Relaxed structures from a DFT study of SiCl3N(CH3)2 adsorbed on Ni/Si-terminated NiSi(111)

They can include metastable forms and reference structures, such as a clean host or a free molecule. Learned potentials proposed many of the starting structures, and made any amorphous part.

A slab (C2Cl3H6NNi42Si49), relaxed in rev-vdW-DF2 with the first 51 atoms held:
103
Lattice="12.2077 0 0 -3.6401 9.4845 0 0 0 27.5" pbc="T T F"
Si 10.925 0.632 6
Si 5.643 3.794 6
Si 0.36 6.955 6
Ni 10.224 2.833 6.214
Ni 4.942 5.995 6.214
Ni -0.341 9.156 6.214
Si 5.426 0.475 6.349
Si 0.144 3.637 6.349
Si 7.069 6.798 6.349
Si 1.746 1.488 6.425
Si 8.671 4.65 6.425
Si 3.389 7.811 6.425
Ni 3.874 2.291 6.56
Ni -1.409 5.453 6.56
Ni 5.516 8.614 6.56
Si 8.455 1.331 6.774
Si 3.172 4.492 6.774
Si -2.11 7.654 6.774
Ni 6.365 2.25 7.511
Ni 1.083 5.412 7.511
Ni 8.008 8.573 7.511
Ni -0.119 1.743 7.78
Ni 6.806 4.905 7.78
Ni 1.523 8.066 7.78
Si 9.998 2.662 8.517
Si 4.716 5.824 8.517
Si -0.567 8.985 8.517
Ni 2.372 1.702 8.731
Ni 9.297 4.863 8.731
Ni 4.015 8.025 8.731
Si 6.102 0.357 8.942
Si 4.499 2.505 8.866
Si 0.82 3.518 8.942
Si -0.783 5.667 8.866
Si 7.745 6.68 8.942
Si 6.142 8.828 8.866
Ni 8.229 1.16 9.077
Ni 2.947 4.321 9.077
Ni -2.336 7.483 9.077
Si 0.603 0.2 9.291
Si 7.528 3.361 9.291
Si 2.246 6.522 9.291
Ni 10.721 1.119 10.028
Ni 5.438 4.28 10.028
Ni 0.156 7.441 10.028
Ni 4.236 0.612 10.296
Ni -1.046 3.773 10.296
Ni 5.879 6.934 10.296
Si 2.147 1.531 11.033
Si 9.072 4.692 11.033
Si 3.789 7.854 11.033
Ni 6.733 0.559 11.225
Ni 8.367 6.875 11.23
Ni 1.42 3.726 11.266
Si 8.875 1.358 11.431
Si 3.572 4.499 11.415
Si -1.71 7.663 11.408
Si 5.167 2.361 11.494
Si -0.123 5.542 11.464
Si 6.81 8.688 11.481
Ni 0.379 0.001 11.569
Ni 7.304 3.162 11.564
Ni 2.024 6.331 11.577
Si -0.326 2.215 11.781
Si 6.61 5.383 11.795
Si 1.335 8.553 11.787
Ni 4.491 6.294 12.531
Ni -0.785 9.463 12.523
Ni 9.758 3.15 12.621
Ni 3.281 2.606 12.865
Ni -1.989 5.775 12.89
Ni 4.928 8.929 12.851
Si 6.553 0.305 13.624
Si 8.189 6.598 13.63
Ni 5.691 2.521 13.73
Si 1.266 3.408 13.656
Ni 0.472 5.668 13.676
Ni 7.379 8.834 13.703
Si 0.947 0.048 13.916
Si 7.807 3.191 13.899
Si 2.597 6.366 13.931
Si 9.491 1.209 14.022
Ni -0.513 1.855 13.976
Si 4.208 4.406 14.027
Ni 6.409 5.027 13.991
Si -1.028 7.581 13.965
Ni 1.17 8.183 13.98
Si 5.838 7.233 14.242
Si 4.18 0.893 14.268
Si -1.041 4.096 14.27
H 8.74 4.491 16.218
H -2.012 6.33 16.193
H 9.32 2.825 16.529
N -1.377 4.338 16.501
H -0.276 6.171 16.582
C 9.439 3.881 16.808
C -1.281 5.797 16.818
Cl 1.703 3.988 17.039
Cl -0.458 1.427 17.301
Si -0.19 3.427 17.499
H 9.214 4.013 17.879
H -1.517 5.977 17.878
Cl -0.54 3.904 19.466

A slab (C2Cl3H6NNi42Si49), relaxed in rev-vdW-DF2 with the first 51 atoms held:
103
Lattice="12.2077 0 0 -3.6401 9.4845 0 0 0 27.5" pbc="T T F"
Si 10.925 0.632 6
Si 5.643 3.794 6
Si 0.36 6.955 6
Ni 10.224 2.833 6.214
Ni 4.942 5.995 6.214
Ni -0.341 9.156 6.214
Si 5.426 0.475 6.349
Si 0.144 3.637 6.349
Si 7.069 6.798 6.349
Si 1.746 1.488 6.425
Si 8.671 4.65 6.425
Si 3.389 7.811 6.425
Ni 3.874 2.291 6.56
Ni -1.409 5.453 6.56
Ni 5.516 8.614 6.56
Si 8.455 1.331 6.774
Si 3.172 4.492 6.774
Si -2.11 7.654 6.774
Ni 6.365 2.25 7.511
Ni 1.083 5.412 7.511
Ni 8.008 8.573 7.511
Ni -0.119 1.743 7.78
Ni 6.806 4.905 7.78
Ni 1.523 8.066 7.78
Si 9.998 2.662 8.517
Si 4.716 5.824 8.517
Si -0.567 8.985 8.517
Ni 2.372 1.702 8.731
Ni 9.297 4.863 8.731
Ni 4.015 8.025 8.731
Si 6.102 0.357 8.942
Si 4.499 2.505 8.866
Si 0.82 3.518 8.942
Si -0.783 5.667 8.866
Si 7.745 6.68 8.942
Si 6.142 8.828 8.866
Ni 8.229 1.16 9.077
Ni 2.947 4.321 9.077
Ni -2.336 7.483 9.077
Si 0.603 0.2 9.291
Si 7.528 3.361 9.291
Si 2.246 6.522 9.291
Ni 10.721 1.119 10.028
Ni 5.438 4.28 10.028
Ni 0.156 7.441 10.028
Ni 4.236 0.612 10.296
Ni -1.046 3.773 10.296
Ni 5.879 6.934 10.296
Si 2.147 1.531 11.033
Si 9.072 4.692 11.033
Si 3.789 7.854 11.033
Ni 6.733 0.559 11.225
Ni 8.367 6.875 11.23
Ni 1.42 3.726 11.266
Si 8.875 1.359 11.431
Si 3.573 4.499 11.415
Si -1.71 7.663 11.408
Si 5.167 2.361 11.494
Si -0.122 5.543 11.463
Si 6.81 8.688 11.481
Ni 0.379 0 11.569
Ni 7.304 3.162 11.565
Ni 2.024 6.331 11.577
Si -0.325 2.215 11.78
Si 6.61 5.383 11.795
Si 1.336 8.553 11.787
Ni 4.492 6.294 12.531
Ni -0.785 9.462 12.523
Ni 9.759 3.15 12.621
Ni 3.282 2.605 12.864
Ni -1.988 5.774 12.891
Ni 4.928 8.929 12.851
Si 6.554 0.304 13.624
Si 8.19 6.597 13.63
Ni 5.692 2.52 13.729
Si 1.266 3.407 13.655
Ni 0.474 5.667 13.674
Ni 7.379 8.834 13.702
Si 0.947 0.047 13.917
Si 7.808 3.19 13.901
Si 2.598 6.365 13.932
Si 9.491 1.209 14.022
Ni -0.512 1.853 13.975
Si 4.209 4.405 14.027
Ni 6.41 5.027 13.991
Si -1.028 7.581 13.965
Ni 1.17 8.183 13.98
Si 5.838 7.232 14.242
Si 4.181 0.893 14.268
Si -1.038 4.095 14.271
H 8.756 4.523 16.215
H -1.966 6.34 16.2
H 9.309 2.849 16.529
N -1.363 4.337 16.501
H -0.231 6.151 16.579
C 9.445 3.903 16.807
C -1.241 5.793 16.821
Cl 1.71 3.937 17.036
Cl -0.49 1.409 17.297
Si -0.19 3.404 17.497
H 9.221 4.04 17.877
H -1.468 5.975 17.883
Cl -0.533 3.883 19.465

A slab (C2Cl3H6NNi42Si49), relaxed in rev-vdW-DF2 with the first 51 atoms held:
103
Lattice="12.2077 0 0 -3.6401 9.4845 0 0 0 27.5" pbc="T T F"
Si 10.925 0.632 6
Si 5.643 3.794 6
Si 0.36 6.955 6
Ni 10.224 2.833 6.214
Ni 4.942 5.995 6.214
Ni -0.341 9.156 6.214
Si 5.426 0.475 6.349
Si 0.144 3.637 6.349
Si 7.069 6.798 6.349
Si 1.746 1.488 6.425
Si 8.671 4.65 6.425
Si 3.389 7.811 6.425
Ni 3.874 2.291 6.56
Ni -1.409 5.453 6.56
Ni 5.516 8.614 6.56
Si 8.455 1.331 6.774
Si 3.172 4.492 6.774
Si -2.11 7.654 6.774
Ni 6.365 2.25 7.511
Ni 1.083 5.412 7.511
Ni 8.008 8.573 7.511
Ni -0.119 1.743 7.78
Ni 6.806 4.905 7.78
Ni 1.523 8.066 7.78
Si 9.998 2.662 8.517
Si 4.716 5.824 8.517
Si -0.567 8.985 8.517
Ni 2.372 1.702 8.731
Ni 9.297 4.863 8.731
Ni 4.015 8.025 8.731
Si 6.102 0.357 8.942
Si 4.499 2.505 8.866
Si 0.82 3.518 8.942
Si -0.783 5.667 8.866
Si 7.745 6.68 8.942
Si 6.142 8.828 8.866
Ni 8.229 1.16 9.077
Ni 2.947 4.321 9.077
Ni -2.336 7.483 9.077
Si 0.603 0.2 9.291
Si 7.528 3.361 9.291
Si 2.246 6.522 9.291
Ni 10.721 1.119 10.028
Ni 5.438 4.28 10.028
Ni 0.156 7.441 10.028
Ni 4.236 0.612 10.296
Ni -1.046 3.773 10.296
Ni 5.879 6.934 10.296
Si 2.147 1.531 11.033
Si 9.072 4.692 11.033
Si 3.789 7.854 11.033
Ni 6.732 0.559 11.224
Ni 8.371 6.875 11.218
Ni 1.421 3.73 11.263
Si 8.871 1.364 11.421
Si 3.572 4.499 11.414
Si -1.707 7.666 11.415
Si 5.17 2.363 11.497
Si -0.124 5.544 11.466
Si 6.815 8.687 11.485
Ni 0.38 0.005 11.578
Ni 7.307 3.168 11.577
Ni 2.021 6.331 11.577
Si -0.324 2.217 11.773
Si 6.61 5.386 11.795
Si 1.331 8.555 11.784
Ni 4.493 6.295 12.527
Ni -0.792 9.463 12.537
Ni 9.753 3.153 12.629
Ni 4.925 8.923 12.845
Ni 3.281 2.61 12.863
Ni -1.99 5.778 12.878
Si 6.552 0.311 13.622
Si 8.186 6.615 13.604
Ni 5.696 2.528 13.73
Si 1.262 3.41 13.651
Ni 0.469 5.671 13.685
Ni 7.372 8.843 13.714
Si 0.94 0.055 13.939
Si 7.814 3.212 13.933
Si 2.6 6.378 13.919
Si 9.492 1.202 13.985
Ni -0.516 1.855 13.96
Si 4.206 4.409 14.027
Ni 6.407 5.036 13.992
Si -1.042 7.575 13.998
Ni 1.163 8.191 13.971
Si 5.834 7.236 14.25
Si 4.18 0.901 14.271
Si -1.044 4.104 14.277
H 8.888 5.171 16.134
H 9.236 2.832 16.326
H -1.986 6.341 16.355
N -1.432 4.279 16.5
C 9.797 5.393 16.712
H 10.827 2.155 16.762
C 10.138 2.994 16.932
Cl 1.439 3.13 17.079
Cl 0.779 6.421 17.221
Si 0.051 4.553 17.487
H 9.537 5.479 17.779
H 9.853 3.045 17.994
Cl -0.481 4.379 19.465

A slab (C2Cl3H6NNi42Si49), relaxed in rev-vdW-DF2 with the first 51 atoms held:
103
Lattice="12.2077 0 0 -3.6401 9.4845 0 0 0 27.5" pbc="T T F"
Si 10.925 0.632 6
Si 5.643 3.794 6
Si 0.36 6.955 6
Ni 10.224 2.833 6.214
Ni 4.942 5.995 6.214
Ni -0.341 9.156 6.214
Si 5.426 0.475 6.349
Si 0.144 3.637 6.349
Si 7.069 6.798 6.349
Si 1.746 1.488 6.425
Si 8.671 4.65 6.425
Si 3.389 7.811 6.425
Ni 3.874 2.291 6.56
Ni -1.409 5.453 6.56
Ni 5.516 8.614 6.56
Si 8.455 1.331 6.774
Si 3.172 4.492 6.774
Si -2.11 7.654 6.774
Ni 6.365 2.25 7.511
Ni 1.083 5.412 7.511
Ni 8.008 8.573 7.511
Ni -0.119 1.743 7.78
Ni 6.806 4.905 7.78
Ni 1.523 8.066 7.78
Si 9.998 2.662 8.517
Si 4.716 5.824 8.517
Si -0.567 8.985 8.517
Ni 2.372 1.702 8.731
Ni 9.297 4.863 8.731
Ni 4.015 8.025 8.731
Si 6.102 0.357 8.942
Si 4.499 2.505 8.866
Si 0.82 3.518 8.942
Si -0.783 5.667 8.866
Si 7.745 6.68 8.942
Si 6.142 8.828 8.866
Ni 8.229 1.16 9.077
Ni 2.947 4.321 9.077
Ni -2.336 7.483 9.077
Si 0.603 0.2 9.291
Si 7.528 3.361 9.291
Si 2.246 6.522 9.291
Ni 10.721 1.119 10.028
Ni 5.438 4.28 10.028
Ni 0.156 7.441 10.028
Ni 4.236 0.612 10.296
Ni -1.046 3.773 10.296
Ni 5.879 6.934 10.296
Si 2.147 1.531 11.033
Si 9.072 4.692 11.033
Si 3.789 7.854 11.033
Ni 6.718 0.56 11.241
Ni 1.442 3.715 11.223
Ni 8.369 6.878 11.229
Si 8.86 1.341 11.416
Si 3.576 4.506 11.412
Si -1.7 7.666 11.42
Si 5.167 2.373 11.474
Si -0.112 5.525 11.493
Si 6.813 8.686 11.491
Ni 0.38 0.001 11.568
Ni 7.307 3.167 11.573
Ni 2.023 6.326 11.574
Si -0.315 2.223 11.792
Si 6.608 5.388 11.795
Si 1.325 8.544 11.788
Ni 9.77 3.137 12.538
Ni 4.485 6.3 12.541
Ni -0.805 9.463 12.56
Ni 3.288 2.618 12.862
Ni -1.998 5.775 12.86
Ni 4.93 8.935 12.861
Si 6.555 0.27 13.639
Si 1.271 3.449 13.631
Si 8.195 6.62 13.634
Ni 5.736 2.52 13.694
Ni 0.438 5.685 13.722
Ni 7.354 8.849 13.723
Si 0.916 0.038 13.923
Si 7.87 3.214 13.929
Si 2.574 6.364 13.934
Si 9.497 1.246 14.033
Ni -0.502 1.865 13.983
Si 4.222 4.405 14.022
Ni 6.429 5.025 13.988
Si -1.074 7.56 14.037
Ni 1.135 8.184 13.98
Si 4.216 0.918 14.216
Si -1.085 4.067 14.243
Si 5.834 7.227 14.25
H 6.368 1.66 16.602
H 1.951 8.861 16.744
H 5.296 3.011 17.026
Cl 2.475 3.475 17.082
N 4.423 1.078 17.16
C 5.575 1.984 17.295
H 0.305 8.497 17.305
Cl 1.443 0.306 17.373
C 1.161 9.169 17.448
Si 2.931 1.629 17.827
H 5.979 1.972 18.324
H 1.543 9.061 18.479
Cl 3.037 1.785 19.876

A slab (C2Cl3H6NNi42Si49), relaxed in rev-vdW-DF2 with the first 51 atoms held:
103
Lattice="12.2077 0 0 -3.6401 9.4845 0 0 0 27.5" pbc="T T F"
Si 10.925 0.632 6
Si 5.643 3.794 6
Si 0.36 6.955 6
Ni 10.224 2.833 6.214
Ni 4.942 5.995 6.214
Ni -0.341 9.156 6.214
Si 5.426 0.475 6.349
Si 0.144 3.637 6.349
Si 7.069 6.798 6.349
Si 1.746 1.488 6.425
Si 8.671 4.65 6.425
Si 3.389 7.811 6.425
Ni 3.874 2.291 6.56
Ni -1.409 5.453 6.56
Ni 5.516 8.614 6.56
Si 8.455 1.331 6.774
Si 3.172 4.492 6.774
Si -2.11 7.654 6.774
Ni 6.365 2.25 7.511
Ni 1.083 5.412 7.511
Ni 8.008 8.573 7.511
Ni -0.119 1.743 7.78
Ni 6.806 4.905 7.78
Ni 1.523 8.066 7.78
Si 9.998 2.662 8.517
Si 4.716 5.824 8.517
Si -0.567 8.985 8.517
Ni 2.372 1.702 8.731
Ni 9.297 4.863 8.731
Ni 4.015 8.025 8.731
Si 6.102 0.357 8.942
Si 4.499 2.505 8.866
Si 0.82 3.518 8.942
Si -0.783 5.667 8.866
Si 7.745 6.68 8.942
Si 6.142 8.828 8.866
Ni 8.229 1.16 9.077
Ni 2.947 4.321 9.077
Ni -2.336 7.483 9.077
Si 0.603 0.2 9.291
Si 7.528 3.361 9.291
Si 2.246 6.522 9.291
Ni 10.721 1.119 10.028
Ni 5.438 4.28 10.028
Ni 0.156 7.441 10.028
Ni 4.236 0.612 10.296
Ni -1.046 3.773 10.296
Ni 5.879 6.934 10.296
Si 2.147 1.531 11.033
Si 9.072 4.692 11.033
Si 3.789 7.854 11.033
Ni 6.732 0.559 11.224
Ni 8.371 6.875 11.218
Ni 1.421 3.73 11.263
Si 8.871 1.364 11.421
Si 3.572 4.499 11.414
Si -1.707 7.667 11.415
Si 5.17 2.363 11.497
Si -0.124 5.543 11.467
Si 6.815 8.687 11.486
Ni 0.38 0.005 11.578
Ni 7.307 3.168 11.576
Ni 2.021 6.331 11.577
Si -0.324 2.217 11.773
Si 6.61 5.386 11.796
Si 1.33 8.555 11.785
Ni 4.493 6.295 12.527
Ni -0.792 9.464 12.538
Ni 9.753 3.153 12.628
Ni 4.924 8.924 12.845
Ni 3.281 2.61 12.863
Ni -1.991 5.779 12.879
Si 6.551 0.312 13.622
Si 8.185 6.616 13.604
Ni 5.695 2.529 13.73
Si 1.261 3.411 13.651
Ni 0.468 5.672 13.686
Ni 7.372 8.844 13.714
Si 0.94 0.055 13.939
Si 7.814 3.213 13.931
Si 2.6 6.379 13.918
Si 9.491 1.203 13.987
Ni -0.517 1.856 13.961
Si 4.205 4.41 14.028
Ni 6.407 5.037 13.992
Si -1.042 7.575 13.998
Ni 1.163 8.192 13.972
Si 4.179 0.902 14.272
Si -1.045 4.104 14.277
Si 5.833 7.236 14.251
H 8.915 5.237 16.132
H 9.189 2.888 16.321
H -1.925 6.364 16.364
N -1.436 4.286 16.502
C 9.828 5.429 16.715
H 10.757 2.162 16.76
C 10.094 3.02 16.93
Cl 1.401 3.053 17.081
Cl 0.838 6.361 17.224
Si 0.055 4.515 17.49
H 9.565 5.518 17.781
H 9.808 3.077 17.991
Cl -0.482 4.353 19.468
